Relaxed structures from a DFT study of P on Si's site at the C core of the basal 30° Shockley partial in SiC (P63mc)

They can include metastable forms and reference structures, such as a clean host or a free molecule. Learned potentials proposed many of the starting structures, and made any amorphous part.

The defect in the dipole's cell (C448PSi447, charge +1), relaxed in r2SCAN:
896
Lattice="19.1785 -20.1684 -0.681 18.2296 20.1684 0.7312 0 0 12.3107" pbc="T T T"
C 15.367 -0.306 0.033
Si 20.82 -2.2 0.134
Si 11.87 0.278 0.062
C 17.27 -17.957 0.191
Si 20.835 -17.333 0.195
C 20.888 -15.442 0.249
C 20.896 -5.353 0.242
Si 19.107 -4.731 0.23
C 19.051 -2.833 0.159
C 24.43 -2.8 0.186
Si 15.487 -2.235 0.184
Si 26.209 -2.137 0.197
C 15.553 -15.434 0.285
Si 19.113 -14.809 0.26
C 19.141 -12.913 0.291
C 24.502 -12.926 0.314
Si 15.585 -12.289 0.325
Si 20.926 -12.29 0.291
C 15.593 -10.403 0.325
C 20.932 -10.397 0.303
Si 17.369 -9.773 0.302
Si 22.714 -9.762 0.323
C 17.362 -7.878 0.285
C 22.706 -7.86 0.317
Si 15.583 -7.265 0.299
Si 20.919 -7.245 0.284
C 15.562 -5.375 0.272
Si 13.781 -4.764 0.313
Si 24.473 -4.696 0.278
C 13.742 -2.862 0.277
Si 10.251 -2.321 0.337
C 13.806 -12.903 0.364
C 10.257 -10.39 0.427
C 26.288 -10.403 0.384
Si 12.036 -9.776 0.376
C 12.033 -7.892 0.356
Si 10.252 -7.287 0.417
Si 26.285 -7.211 0.392
C 10.251 -5.411 0.42
C 26.28 -5.3 0.359
Si 28.071 -9.768 0.451
C 28.067 -7.856 0.477
Si 8.478 -4.785 0.495
Si 29.895 -4.699 0.543
C 8.49 -2.905 0.534
C 31.673 -5.351 0.597
C 29.939 -2.802 0.604
Si 4.998 -2.222 0.65
Si 8.671 0.249 0.592
C 3.221 -2.845 0.665
Si 31.754 -2.192 0.69
C 5.078 -0.327 0.747
C 31.88 -0.297 0.837
Si 3.326 0.312 0.776
Si 35.421 0.321 0.837
Si 30.143 0.344 0.91
C 3.427 2.202 0.873
Si 7.048 2.788 0.938
C 8.851 2.114 0.989
C 30.202 2.242 1.025
Si 33.74 2.845 0.961
C 7.091 4.685 0.996
Si 5.302 5.339 0.964
Si 7.111 7.862 1.04
Si 28.48 2.971 1.142
Si 10.696 5.3 1.124
Si 32.018 5.374 1.069
C 10.69 7.211 1.124
C 28.49 4.827 1.163
Si 26.711 5.42 1.241
C 26.708 7.298 1.232
Si 12.472 7.853 1.206
Si 28.488 7.904 1.172
C 12.465 9.751 1.216
Si 24.926 10.399 1.227
C 24.929 12.281 1.222
Si 12.472 12.923 1.248
C 24.997 2.252 1.316
C 12.497 4.684 1.26
C 23.182 4.753 1.323
Si 16.079 5.347 1.329
Si 21.406 5.374 1.344
C 16.051 7.241 1.282
C 21.384 7.264 1.31
Si 17.828 7.876 1.305
Si 23.155 7.897 1.285
C 17.817 9.763 1.293
C 23.149 9.776 1.266
Si 14.249 10.389 1.262
Si 19.597 10.399 1.293
C 14.253 12.289 1.282
C 19.603 12.292 1.299
Si 17.827 12.915 1.308
Si 23.158 12.908 1.269
C 17.853 14.804 1.339
C 23.174 14.792 1.3
Si 16.081 15.438 1.339
Si 21.409 15.431 1.337
Si 25.073 0.352 1.437
C 14.34 2.191 1.427
C 19.706 2.215 1.429
Si 12.522 2.795 1.36
Si 17.924 2.841 1.433
Si 23.224 2.865 1.373
C 17.865 4.725 1.359
C 16.133 17.333 1.4
Si 17.922 17.964 1.417
C 23.34 -0.297 1.527
Si 19.804 0.322 1.533
C 18.004 19.859 1.495
C 18.044 -0.321 1.568
Si 14.436 0.31 1.607
C 19.932 -17.959 1.72
Si 18.167 -17.329 1.739
C 16.389 -2.836 1.726
C 21.728 -2.822 1.696
Si 18.15 -2.211 1.684
Si 23.501 -2.182 1.69
C 12.662 -0.351 1.694
C 18.216 -15.439 1.793
Si 16.447 -14.806 1.824
Si 21.792 -14.815 1.797
C 21.819 -12.916 1.828
Si 18.252 -12.29 1.834
C 18.26 -10.401 1.84
Si 20.039 -9.768 1.838
C 14.695 -7.88 1.847
C 20.03 -7.87 1.824
Si 18.248 -7.254 1.817
C 18.223 -5.361 1.78
C 23.581 -5.334 1.819
Si 16.441 -4.74 1.791
Si 21.782 -4.718 1.776
C 27.206 -2.721 1.816
Si 12.826 -2.237 1.811
C 16.471 -12.912 1.854
Si 12.924 -12.276 1.914
Si 23.606 -12.293 1.85
C 12.928 -10.397 1.906
C 23.61 -10.396 1.869
Si 14.702 -9.773 1.867
Si 25.393 -9.759 1.914
C 25.387 -7.848 1.92
Si 12.913 -7.27 1.883
Si 23.598 -7.23 1.861
C 12.894 -5.379 1.867
Si 11.112 -4.761 1.944
Si 27.191 -4.654 1.904
C 11.068 -2.831 1.95
Si 9.364 -9.775 1.974
C 9.362 -7.898 1.961
Si 7.589 -7.277 2.021
Si 28.965 -7.224 2.034
C 7.598 -5.4 2.044
C 28.975 -5.318 2.051
Si 5.837 -4.75 2.105
Si 7.665 -2.259 2.116
Si 29.052 -2.159 2.144
Si 32.581 -4.723 2.16
C 5.878 -2.856 2.163
C 32.632 -2.826 2.228
Si 2.348 -2.209 2.215
C 7.831 -0.367 2.193
Si 34.432 -2.201 2.266
C 2.422 -0.314 2.292
Si 0.667 0.319 2.316
Si 6.025 0.288 2.276
Si 27.635 0.55 2.348
C 34.521 -0.306 2.365
Si 32.763 0.329 2.402
C 6.127 2.175 2.445
Si 4.343 2.82 2.429
C 29.273 -0.293 2.455
C 32.845 2.219 2.496
C 4.395 4.713 2.487
Si 9.778 2.73 2.62
Si 31.093 2.861 2.566
C 9.791 4.646 2.626
C 31.125 4.751 2.614
Si 7.999 5.311 2.559
C 8.008 7.222 2.584
C 27.619 2.369 2.705
Si 29.371 5.418 2.694
C 29.377 7.296 2.703
Si 9.791 7.851 2.653
C 9.787 9.755 2.679
Si 11.569 10.393 2.746
Si 25.852 2.918 2.825
C 25.827 4.791 2.798
Si 13.395 5.333 2.802
Si 24.055 5.397 2.845
C 13.375 7.23 2.761
C 24.043 7.282 2.821
Si 15.154 7.866 2.811
Si 20.494 7.885 2.846
Si 25.818 7.903 2.777
C 15.144 9.757 2.807
C 20.486 9.77 2.83
C 25.815 9.778 2.758
Si 16.926 10.394 2.829
Si 22.262 10.403 2.809
C 11.569 12.299 2.772
C 16.932 12.29 2.842
C 22.267 12.29 2.811
Si 15.153 12.915 2.831
Si 20.495 12.915 2.839
C 11.608 2.136 2.897
C 22.355 2.229 2.931
C 15.191 4.713 2.869
C 20.526 4.736 2.894
Si 18.747 5.363 2.892
C 18.72 7.255 2.851
C 15.178 14.807 2.862
C 20.517 14.801 2.87
Si 18.749 15.436 2.888
C 18.796 17.33 2.945
C 26.052 -0.247 2.99
Si 22.444 0.335 3.046
C 17.038 2.207 2.977
Si 15.243 2.829 2.957
Si 20.579 2.849 2.954
C 15.402 -0.333 3.12
C 20.691 -0.311 3.092
Si 17.149 0.314 3.089
C 19.045 -2.831 3.238
Si 20.813 -2.199 3.213
C 17.271 -17.957 3.269
Si 20.836 -17.333 3.271
C 20.889 -15.442 3.326
Si 19.114 -14.809 3.337
C 15.563 -5.372 3.345
C 20.894 -5.352 3.321
Si 19.104 -4.729 3.308
C 13.742 -2.866 3.332
C 24.446 -2.787 3.262
Si 15.489 -2.224 3.258
Si 26.236 -2.118 3.281
Si 11.786 0.257 3.3
C 15.553 -15.434 3.362
C 13.807 -12.903 3.441
C 19.141 -12.913 3.368
C 24.5 -12.923 3.391
Si 15.585 -12.289 3.401
Si 20.925 -12.29 3.368
C 15.593 -10.403 3.4
C 20.932 -10.397 3.38
Si 17.369 -9.773 3.379
Si 22.714 -9.763 3.401
C 12.033 -7.892 3.433
C 17.362 -7.878 3.36
C 22.705 -7.862 3.395
Si 15.584 -7.262 3.376
Si 20.918 -7.245 3.362
C 26.282 -5.299 3.435
Si 13.782 -4.761 3.385
Si 24.479 -4.69 3.356
C 10.256 -10.389 3.505
C 26.288 -10.403 3.462
Si 12.036 -9.776 3.452
Si 28.07 -9.767 3.528
Si 10.252 -7.289 3.485
Si 26.285 -7.211 3.469
C 10.248 -5.416 3.491
C 28.067 -7.856 3.554
Si 8.475 -4.792 3.584
Si 29.893 -4.7 3.626
C 8.475 -2.917 3.645
Si 10.226 -2.317 3.598
C 31.672 -5.351 3.675
C 3.221 -2.844 3.737
C 29.935 -2.804 3.694
Si 4.999 -2.222 3.719
Si 31.748 -2.187 3.775
C 5.085 -0.327 3.791
Si 3.329 0.312 3.834
Si 8.592 0.263 3.841
C 31.86 -0.293 3.933
Si 35.423 0.321 3.915
C 3.429 2.202 3.948
Si 30.102 0.352 4.005
Si 7.034 2.804 4.023
Si 33.74 2.846 4.038
Si 5.298 5.344 4.043
C 8.813 2.139 4.085
C 30.205 2.24 4.109
C 7.082 4.696 4.075
Si 32.019 5.374 4.147
Si 7.11 7.862 4.118
C 10.218 -0.506 4.16
Si 28.475 2.927 4.229
C 28.486 4.803 4.245
Si 10.698 5.3 4.197
C 10.691 7.212 4.2
C 12.503 4.688 4.331
Si 26.713 5.415 4.319
C 26.709 7.295 4.309
Si 12.472 7.854 4.284
Si 28.487 7.906 4.25
C 12.465 9.752 4.294
C 23.149 9.777 4.343
Si 14.249 10.389 4.34
Si 24.926 10.4 4.304
C 24.929 12.282 4.299
Si 12.472 12.923 4.326
Si 23.158 12.909 4.345
C 24.997 2.261 4.39
Si 12.536 2.8 4.426
Si 23.225 2.866 4.447
C 17.864 4.725 4.438
C 23.181 4.754 4.4
Si 16.078 5.351 4.407
Si 21.406 5.374 4.42
C 16.052 7.244 4.362
C 21.383 7.265 4.387
Si 17.828 7.877 4.383
Si 23.154 7.897 4.362
C 17.818 9.764 4.371
Si 19.597 10.399 4.37
C 14.253 12.289 4.36
C 19.603 12.292 4.378
Si 17.827 12.915 4.386
C 17.853 14.804 4.417
C 23.175 14.792 4.373
Si 16.081 15.438 4.416
Si 21.409 15.431 4.412
Si 25.111 0.369 4.498
C 14.357 2.191 4.497
C 19.702 2.215 4.508
Si 17.918 2.838 4.507
C 16.133 17.333 4.477
Si 17.923 17.964 4.495
C 23.358 -0.289 4.587
Si 19.795 0.321 4.615
C 18.004 19.859 4.574
C 18.035 -0.318 4.656
Si 14.533 0.3 4.662
C 19.935 -17.96 4.797
Si 18.168 -17.33 4.816
C 16.38 -2.839 4.811
C 21.73 -2.819 4.77
Si 18.142 -2.208 4.765
Si 23.505 -2.174 4.762
C 12.848 -0.367 4.75
C 18.216 -15.439 4.871
Si 16.447 -14.806 4.902
Si 21.789 -14.811 4.876
C 16.471 -12.911 4.932
C 21.818 -12.913 4.906
Si 18.252 -12.29 4.912
Si 23.606 -12.293 4.929
C 18.259 -10.4 4.917
C 23.61 -10.396 4.947
Si 14.708 -9.778 4.944
Si 20.038 -9.768 4.916
C 14.706 -7.891 4.924
C 20.029 -7.87 4.902
Si 18.246 -7.253 4.894
Si 23.598 -7.23 4.937
C 12.928 -5.418 4.944
C 18.221 -5.361 4.858
C 23.581 -5.334 4.894
Si 16.437 -4.738 4.871
Si 21.784 -4.716 4.852
C 27.197 -2.731 4.897
Si 12.87 -2.264 4.88
Si 12.925 -12.275 4.991
C 12.929 -10.395 4.984
Si 25.394 -9.759 4.991
C 9.365 -7.891 5.04
C 25.388 -7.847 4.997
Si 12.93 -7.288 4.96
Si 11.153 -4.84 5.017
Si 27.188 -4.658 4.982
C 11.167 -3.009 5.019
Si 9.365 -9.772 5.053
Si 7.587 -7.279 5.101
Si 28.965 -7.225 5.112
C 7.59 -5.405 5.125
C 28.973 -5.322 5.13
Si 5.827 -4.757 5.183
Si 32.583 -4.724 5.237
C 5.844 -2.87 5.242
Si 7.6 -2.252 5.198
Si 29.023 -2.148 5.223
C 32.637 -2.828 5.303
Si 2.355 -2.209 5.293
Si 34.434 -2.201 5.343
C 7.615 -0.357 5.295
C 2.44 -0.313 5.37
C 34.528 -0.306 5.44
Si 0.675 0.317 5.393
Si 5.928 0.303 5.368
C 29.161 -0.263 5.516
Si 32.774 0.331 5.471
C 6.102 2.189 5.525
Si 4.332 2.832 5.51
C 32.849 2.221 5.573
Si 31.097 2.863 5.64
C 4.389 4.721 5.565
Si 8.001 5.312 5.636
Si 9.796 2.743 5.686
C 9.797 4.653 5.702
C 31.127 4.752 5.691
C 8.008 7.222 5.662
Si 9.792 7.851 5.73
C 27.59 2.372 5.779
Si 29.372 5.421 5.763
C 13.374 7.228 5.84
C 29.378 7.297 5.778
C 9.787 9.755 5.757
C 25.816 9.78 5.836
Si 11.569 10.393 5.824
C 10.244 -0.516 5.899
Si 25.837 2.929 5.9
C 25.821 4.798 5.878
Si 13.393 5.329 5.88
Si 24.052 5.401 5.923
C 18.721 7.254 5.929
C 24.042 7.284 5.899
Si 15.153 7.865 5.89
Si 20.495 7.885 5.924
Si 25.818 7.904 5.854
C 15.144 9.756 5.885
C 20.486 9.77 5.908
Si 16.926 10.394 5.907
Si 22.263 10.403 5.887
C 11.569 12.299 5.85
C 16.932 12.289 5.92
C 22.269 12.292 5.888
Si 15.153 12.915 5.908
Si 20.496 12.915 5.917
C 15.179 14.806 5.94
C 20.519 14.802 5.948
C 25.945 -0.285 6.046
C 11.638 2.154 5.956
C 22.358 2.229 6.008
Si 15.238 2.827 6.029
Si 20.58 2.848 6.03
C 15.189 4.711 5.95
C 20.528 4.735 5.972
Si 18.748 5.362 5.968
Si 18.75 15.436 5.965
C 18.799 17.331 6.023
Si 22.455 0.336 6.115
Si 27.589 0.553 6.141
C 17.034 2.207 6.06
C 20.7 -0.311 6.168
Si 11.863 0.267 6.196
Si 17.144 0.315 6.189
C 17.27 -17.957 6.347
C 19.047 -2.831 6.316
C 24.43 -2.8 6.34
Si 15.488 -2.221 6.349
Si 20.816 -2.2 6.29
C 15.393 -0.33 6.254
Si 20.835 -17.332 6.351
C 15.553 -15.434 6.441
C 20.888 -15.442 6.404
Si 19.113 -14.809 6.415
C 19.141 -12.913 6.446
Si 20.925 -12.289 6.447
C 17.362 -7.877 6.44
Si 20.918 -7.244 6.439
C 15.562 -5.371 6.428
C 20.895 -5.352 6.398
Si 19.105 -4.729 6.385
Si 24.473 -4.696 6.433
C 13.741 -2.863 6.43
Si 26.208 -2.137 6.352
C 13.806 -12.903 6.519
C 24.502 -12.926 6.469
Si 15.585 -12.289 6.48
C 15.593 -10.403 6.48
C 20.932 -10.397 6.458
C 26.288 -10.403 6.54
Si 12.036 -9.776 6.531
Si 17.369 -9.773 6.457
Si 22.714 -9.762 6.479
C 12.033 -7.892 6.511
C 22.705 -7.86 6.473
Si 15.583 -7.262 6.454
Si 26.285 -7.211 6.547
C 26.28 -5.299 6.514
Si 13.781 -4.759 6.466
Si 10.247 -2.32 6.49
C 10.257 -10.39 6.582
Si 28.07 -9.768 6.606
C 28.066 -7.856 6.633
Si 10.252 -7.288 6.572
C 10.249 -5.414 6.575
Si 8.477 -4.786 6.65
Si 29.895 -4.699 6.699
C 8.487 -2.907 6.69
Si 8.665 0.248 6.746
C 31.673 -5.351 6.752
C 3.221 -2.845 6.821
C 29.94 -2.802 6.759
Si 4.998 -2.222 6.806
Si 31.754 -2.192 6.845
C 5.076 -0.327 6.904
Si 3.325 0.312 6.933
C 31.88 -0.297 6.992
Si 35.421 0.321 6.993
C 3.426 2.203 7.029
Si 30.143 0.344 7.065
C 8.848 2.115 7.144
Si 7.047 2.789 7.093
Si 33.74 2.845 7.116
Si 5.302 5.339 7.119
C 30.202 2.242 7.181
C 7.09 4.685 7.151
Si 32.018 5.374 7.225
Si 7.111 7.862 7.196
Si 28.48 2.971 7.297
C 28.49 4.827 7.318
Si 10.696 5.3 7.276
C 10.69 7.211 7.279
Si 28.488 7.904 7.328
C 12.498 4.684 7.414
Si 26.711 5.42 7.396
C 16.051 7.24 7.442
C 26.708 7.298 7.387
Si 12.472 7.853 7.362
Si 23.155 7.897 7.44
C 12.465 9.751 7.372
C 17.817 9.763 7.448
C 23.149 9.776 7.421
Si 14.249 10.389 7.417
Si 19.597 10.399 7.448
Si 24.926 10.399 7.383
C 14.253 12.289 7.438
C 24.929 12.281 7.378
Si 12.472 12.923 7.404
Si 23.158 12.908 7.425
C 24.997 2.252 7.471
Si 12.52 2.793 7.505
Si 23.224 2.865 7.527
C 17.865 4.725 7.516
C 23.182 4.753 7.478
Si 16.079 5.347 7.485
Si 21.406 5.374 7.498
C 21.384 7.264 7.465
Si 17.828 7.876 7.461
C 19.603 12.292 7.455
Si 17.827 12.915 7.464
C 17.853 14.804 7.495
C 23.174 14.792 7.456
Si 16.081 15.438 7.494
Si 21.409 15.431 7.492
Si 25.073 0.352 7.592
C 14.338 2.19 7.579
C 19.705 2.215 7.585
Si 17.923 2.84 7.58
C 16.133 17.333 7.555
Si 17.922 17.964 7.572
C 18.045 -0.321 7.739
C 23.34 -0.297 7.681
Si 14.433 0.309 7.748
Si 19.804 0.322 7.694
C 18.004 19.859 7.651
Si 18.15 -2.211 7.844
Si 23.501 -2.182 7.845
C 12.661 -0.354 7.849
C 19.932 -17.959 7.875
Si 18.167 -17.329 7.894
C 18.216 -15.439 7.949
C 18.223 -5.361 7.936
Si 16.44 -4.74 7.95
Si 21.782 -4.718 7.931
C 16.387 -2.834 7.894
C 21.727 -2.822 7.851
Si 16.447 -14.806 7.979
Si 21.792 -14.815 7.952
C 16.471 -12.912 8.01
C 21.819 -12.916 7.983
Si 18.252 -12.29 7.99
Si 23.606 -12.293 8.006
C 18.26 -10.401 7.995
C 23.61 -10.396 8.024
Si 14.703 -9.773 8.022
Si 20.039 -9.768 7.994
C 14.695 -7.88 8.002
C 20.03 -7.87 7.98
Si 12.913 -7.27 8.038
Si 18.248 -7.253 7.972
Si 23.597 -7.23 8.016
C 12.894 -5.379 8.021
C 23.581 -5.334 7.975
C 27.206 -2.721 7.971
Si 12.825 -2.24 7.957
Si 12.924 -12.276 8.069
C 12.928 -10.397 8.061
Si 9.364 -9.775 8.13
Si 25.393 -9.759 8.069
C 9.362 -7.898 8.117
C 25.387 -7.848 8.075
Si 11.112 -4.762 8.097
Si 27.191 -4.654 8.059
C 11.068 -2.833 8.104
Si 7.589 -7.277 8.177
Si 28.965 -7.224 8.189
C 7.598 -5.4 8.2
C 28.975 -5.319 8.206
Si 5.838 -4.75 8.26
Si 32.581 -4.722 8.315
C 5.878 -2.856 8.319
Si 7.665 -2.26 8.272
Si 29.052 -2.159 8.299
C 32.632 -2.826 8.383
Si 2.348 -2.209 8.371
Si 34.432 -2.201 8.422
C 7.833 -0.367 8.352
C 2.422 -0.314 8.449
Si 6.026 0.287 8.433
C 34.521 -0.306 8.521
Si 0.668 0.319 8.472
Si 27.635 0.55 8.503
C 29.273 -0.293 8.61
Si 32.763 0.329 8.557
C 6.127 2.174 8.6
Si 4.343 2.82 8.585
C 4.395 4.713 8.643
C 32.845 2.219 8.651
Si 31.093 2.861 8.721
Si 7.998 5.311 8.714
C 8.009 7.221 8.74
Si 9.773 2.731 8.771
C 9.793 4.645 8.78
C 31.125 4.751 8.77
Si 29.371 5.418 8.85
Si 9.792 7.849 8.808
C 9.788 9.753 8.835
C 27.619 2.368 8.86
C 13.376 7.225 8.917
C 29.377 7.296 8.859
Si 25.818 7.903 8.932
C 25.815 9.778 8.914
Si 11.569 10.392 8.901
C 11.569 12.299 8.928
C 11.608 2.136 9.048
Si 25.852 2.918 8.98
C 15.189 4.699 9.031
C 20.527 4.736 9.05
C 25.827 4.791 8.953
Si 13.395 5.327 8.954
Si 18.749 5.363 9.046
Si 24.055 5.397 9
C 18.721 7.254 9.006
C 24.043 7.282 8.976
Si 15.154 7.866 8.967
Si 20.495 7.885 9.002
C 15.144 9.756 8.963
C 20.486 9.77 8.985
Si 16.926 10.394 8.985
Si 22.262 10.403 8.965
C 16.932 12.29 8.998
C 22.267 12.29 8.966
Si 15.153 12.915 8.986
Si 20.495 12.915 8.994
C 15.178 14.807 9.018
C 20.517 14.801 9.025
Si 18.749 15.436 9.043
C 26.053 -0.247 9.145
C 17.04 2.205 9.134
C 22.355 2.23 9.086
Si 15.251 2.815 9.095
Si 20.58 2.849 9.108
C 18.796 17.329 9.101
C 20.697 -0.312 9.248
Si 22.447 0.335 9.202
C 15.373 -0.318 9.342
Si 17.16 0.32 9.257
C 17.27 -17.957 9.424
Si 20.836 -17.333 9.426
C 19.049 -2.833 9.395
C 24.447 -2.787 9.417
Si 15.488 -2.243 9.425
Si 20.817 -2.2 9.369
Si 26.237 -2.118 9.436
Si 11.789 0.266 9.433
C 15.553 -15.434 9.518
C 20.889 -15.442 9.482
Si 19.114 -14.809 9.492
C 19.141 -12.913 9.523
C 24.5 -12.924 9.547
Si 20.926 -12.29 9.524
C 20.932 -10.398 9.535
Si 17.37 -9.773 9.534
C 17.362 -7.878 9.516
Si 15.583 -7.265 9.531
Si 20.919 -7.245 9.517
C 15.562 -5.375 9.502
C 20.895 -5.353 9.477
Si 13.782 -4.767 9.538
Si 19.106 -4.731 9.464
Si 24.479 -4.69 9.511
C 13.741 -2.868 9.487
C 13.807 -12.903 9.597
Si 15.585 -12.289 9.556
C 15.593 -10.403 9.555
C 26.288 -10.404 9.617
Si 12.036 -9.776 9.607
Si 22.714 -9.763 9.557
C 12.033 -7.892 9.589
C 22.705 -7.862 9.551
Si 10.252 -7.289 9.641
Si 26.285 -7.211 9.624
C 10.249 -5.415 9.647
C 26.282 -5.3 9.59
C 10.256 -10.389 9.66
Si 28.071 -9.768 9.684
C 28.067 -7.856 9.709
Si 8.476 -4.791 9.739
Si 10.231 -2.319 9.748
C 31.672 -5.351 9.83
Si 29.893 -4.7 9.781
C 8.479 -2.915 9.801
C 29.935 -2.804 9.849
C 3.222 -2.844 9.893
Si 5 -2.222 9.875
Si 31.748 -2.187 9.93
C 5.087 -0.327 9.948
Si 3.33 0.312 9.99
Si 8.603 0.262 9.994
C 31.86 -0.293 10.088
Si 35.423 0.321 10.071
C 3.429 2.202 10.103
Si 30.102 0.352 10.161
C 8.816 2.138 10.24
Si 7.035 2.803 10.178
Si 33.74 2.846 10.194
C 7.084 4.694 10.23
Si 5.299 5.344 10.198
C 10.242 -0.505 10.316
C 30.205 2.24 10.265
Si 32.019 5.374 10.302
Si 7.111 7.861 10.273
Si 28.475 2.927 10.384
C 28.486 4.803 10.4
Si 10.699 5.294 10.351
C 10.694 7.206 10.356
Si 12.473 7.852 10.439
Si 28.487 7.906 10.406
C 12.465 9.75 10.449
C 24.997 2.261 10.545
C 12.512 4.673 10.486
Si 26.713 5.415 10.474
C 16.051 7.24 10.518
C 21.384 7.265 10.543
C 26.709 7.295 10.465
Si 17.829 7.876 10.538
Si 23.155 7.897 10.517
C 17.817 9.763 10.526
C 23.15 9.777 10.498
Si 14.249 10.389 10.495
Si 19.597 10.399 10.526
Si 24.927 10.4 10.46
C 14.253 12.289 10.515
C 19.603 12.291 10.533
C 24.929 12.282 10.455
Si 12.472 12.923 10.481
Si 17.827 12.915 10.542
Si 23.158 12.909 10.5
C 23.175 14.792 10.529
Si 12.52 2.787 10.582
Si 23.225 2.866 10.602
C 17.865 4.725 10.593
C 23.182 4.754 10.555
Si 16.079 5.347 10.562
Si 21.407 5.374 10.576
C 17.853 14.804 10.573
Si 16.081 15.438 10.572
Si 21.41 15.431 10.567
C 16.133 17.333 10.633
C 23.361 -0.289 10.742
Si 25.113 0.37 10.653
C 14.369 2.125 10.663
C 19.704 2.215 10.663
Si 17.923 2.842 10.663
Si 17.923 17.964 10.65
C 18.004 19.859 10.73
C 18.042 -0.321 10.811
P 14.526 0.29 10.817
Si 19.804 0.321 10.77
C 21.733 -2.82 10.926
Si 18.149 -2.213 10.921
Si 23.507 -2.174 10.917
C 12.89 -0.344 10.902
C 19.935 -17.96 10.953
Si 18.168 -17.33 10.972
C 18.216 -15.44 11.026
Si 21.789 -14.811 11.031
Si 18.247 -7.255 11.05
C 18.222 -5.364 11.014
C 23.582 -5.334 11.049
Si 16.439 -4.747 11.027
Si 21.785 -4.717 11.007
C 16.384 -2.845 10.968
Si 12.879 -2.283 11.037
Si 16.447 -14.806 11.057
C 16.471 -12.911 11.088
C 21.818 -12.913 11.061
Si 12.924 -12.275 11.146
Si 18.252 -12.29 11.067
Si 23.606 -12.293 11.084
C 12.929 -10.396 11.139
C 18.259 -10.401 11.073
C 23.61 -10.396 11.102
Si 14.707 -9.779 11.1
Si 20.039 -9.769 11.071
Si 25.394 -9.759 11.147
C 14.706 -7.893 11.08
C 20.029 -7.871 11.058
Si 12.93 -7.291 11.116
Si 23.598 -7.23 11.092
C 12.928 -5.419 11.1
Si 27.189 -4.658 11.137
C 27.197 -2.731 11.052
Si 9.365 -9.772 11.208
C 9.365 -7.89 11.195
C 25.388 -7.847 11.153
Si 11.154 -4.84 11.172
C 11.173 -3.004 11.173
Si 7.587 -7.279 11.256
Si 28.965 -7.225 11.267
C 7.591 -5.404 11.28
C 28.973 -5.322 11.285
Si 5.828 -4.756 11.338
Si 32.583 -4.724 11.392
C 5.846 -2.869 11.398
Si 7.603 -2.252 11.353
Si 2.355 -2.209 11.449
Si 29.023 -2.148 11.378
C 7.627 -0.358 11.449
C 32.637 -2.829 11.459
Si 34.434 -2.201 11.498
C 2.44 -0.313 11.525
Si 0.676 0.317 11.548
Si 5.935 0.302 11.523
C 34.528 -0.306 11.595
Si 32.774 0.33 11.626
C 29.161 -0.263 11.671
C 6.104 2.187 11.68
C 32.849 2.221 11.728
Si 4.333 2.831 11.665
C 4.389 4.72 11.721
Si 9.793 2.744 11.842
Si 31.097 2.863 11.795
C 31.127 4.752 11.846
Si 8.001 5.312 11.791
C 8.009 7.221 11.817
C 27.59 2.372 11.934
C 9.799 4.652 11.858
Si 29.372 5.42 11.919
C 29.377 7.297 11.933
Si 9.793 7.849 11.886
C 9.788 9.753 11.912
C 10.265 -0.517 12.045
C 25.821 4.798 12.033
Si 13.393 5.324 12.038
C 13.374 7.223 11.995
Si 15.153 7.865 12.044
Si 25.818 7.904 12.009
C 15.143 9.755 12.04
C 25.816 9.78 11.991
Si 11.569 10.392 11.979
Si 22.263 10.403 12.042
C 11.569 12.298 12.005
C 22.269 12.292 12.044
C 11.64 2.154 12.115
Si 25.838 2.929 12.055
C 15.186 4.698 12.099
C 20.528 4.735 12.127
Si 18.75 5.363 12.124
Si 24.052 5.401 12.078
C 18.722 7.254 12.083
C 24.042 7.284 12.054
Si 20.495 7.885 12.08
C 20.486 9.77 12.063
Si 16.925 10.394 12.062
C 16.932 12.289 12.075
Si 15.153 12.915 12.064
Si 20.495 12.915 12.072
C 15.179 14.806 12.095
C 20.519 14.802 12.103
Si 18.75 15.436 12.121
C 25.946 -0.285 12.202
C 17.04 2.207 12.215
C 22.359 2.23 12.163
Si 15.249 2.819 12.206
Si 20.582 2.849 12.186
C 18.799 17.331 12.178
C 20.705 -0.311 12.321
Si 17.158 0.322 12.332
Si 22.459 0.336 12.27
Si 27.589 0.553 12.297
